Relaxed crystal structures

PtBr4 (P2/c), relaxed in r2SCAN+D4:
{"group": "P2/c", "cell": {"a": 6.256, "b": 7.411, "c": 6.367, "beta": 107.48}, "sites": [["Pt", "2e", 0, 0.122, 0.25], ["Br", "4g", 0.2316, 0.1218, 0.9941], ["Br", "4g", 0.2486, 0.353, 0.4696]]}

PtS (P42/mmc), relaxed in r2SCAN+D4:
{"group": "P4_2/mmc", "cell": {"a": 3.48, "c": 6.108}, "sites": [["Pt", "2c", 0, 0.5, 0], ["S", "2e", 0, 0, 0.25]]}

PtS2 (P-3m1), relaxed in r2SCAN+D4:
{"group": "P-3m1", "cell": {"a": 3.551, "c": 5.202}, "sites": [["Pt", "1a", 0, 0, 0], ["S", "2d", "1/3", "2/3", 0.2356]]}

PtS2 (Pbca), relaxed in r2SCAN+D4:
{"group": "Pbca", "cell": {"a": 5.434, "b": 5.52, "c": 8.082}, "sites": [["Pt", "4a", 0, 0, 0], ["S", "8c", 0.1072, 0.113, 0.4218]]}

Li2PtS2 (Immm), relaxed in r2SCAN+D4:
{"group": "Immm", "cell": {"a": 4.666, "b": 3.556, "c": 10.852}, "sites": [["Pt", "2a", 0, 0, 0], ["S", "4j", 0.5, 0, 0.3593], ["Li", "4i", 0, 0, 0.3148]]}

Pt3S2Cl2 (Immm), relaxed in r2SCAN+D4:
{"group": "Immm", "cell": {"a": 3.406, "b": 3.504, "c": 23.884}, "sites": [["Pt", "2a", 0, 0, 0], ["Pt", "4i", 0, 0, 0.3746], ["S", "4j", 0.5, 0, 0.4362], ["Cl", "4j", 0.5, 0, 0.3055]]}

PtBr2 (C2/m), relaxed in r2SCAN+D4:
{"group": "C2/m", "cell": {"a": 11.916, "b": 3.598, "c": 3.917, "beta": 100.14}, "sites": [["Pt", "2a", 0, 0, 0], ["Br", "4i", 0.635, 0, 0.1908]]}

PtICl (C2/c), relaxed in r2SCAN+D4:
{"group": "C2/c", "cell": {"a": 7.953, "b": 7.28, "c": 12.309, "beta": 99.5}, "sites": [["Pt", "4e", 0, 0.3887, 0.25], ["Pt", "4e", 0, 0.8656, 0.25], ["I", "8f", 0.094, 0.1272, 0.3864], ["Cl", "8f", 0.0896, 0.627, 0.3752]]}

PtSCl (C2/m), relaxed in r2SCAN+D4:
{"group": "C2/m", "cell": {"a": 7.727, "b": 3.39, "c": 10.762, "beta": 108.97}, "sites": [["Pt", "4i", 0.5982, 0, 0.2088], ["S", "4i", 0.1301, 0, 0.0807], ["Cl", "4i", 0.0845, 0, 0.3607]]}

Pt2AuS2Cl2 (C2/m), relaxed in r2SCAN+D4:
{"group": "C2/m", "cell": {"a": 24.489, "b": 3.392, "c": 7.638, "beta": 88.5}, "sites": [["Au", "2a", 0, 0, 0], ["Au", "2c", 0, 0, 0.5], ["Pt", "4i", 0.6167, 0, 0.274], ["Pt", "4i", 0.6357, 0, 0.8456], ["S", "4i", 0.0569, 0, 0.252], ["S", "4i", 0.0778, 0, 0.7951], ["Cl", "4i", 0.181, 0, 0.335], ["Cl", "4i", 0.2032, 0, 0.8661]]}
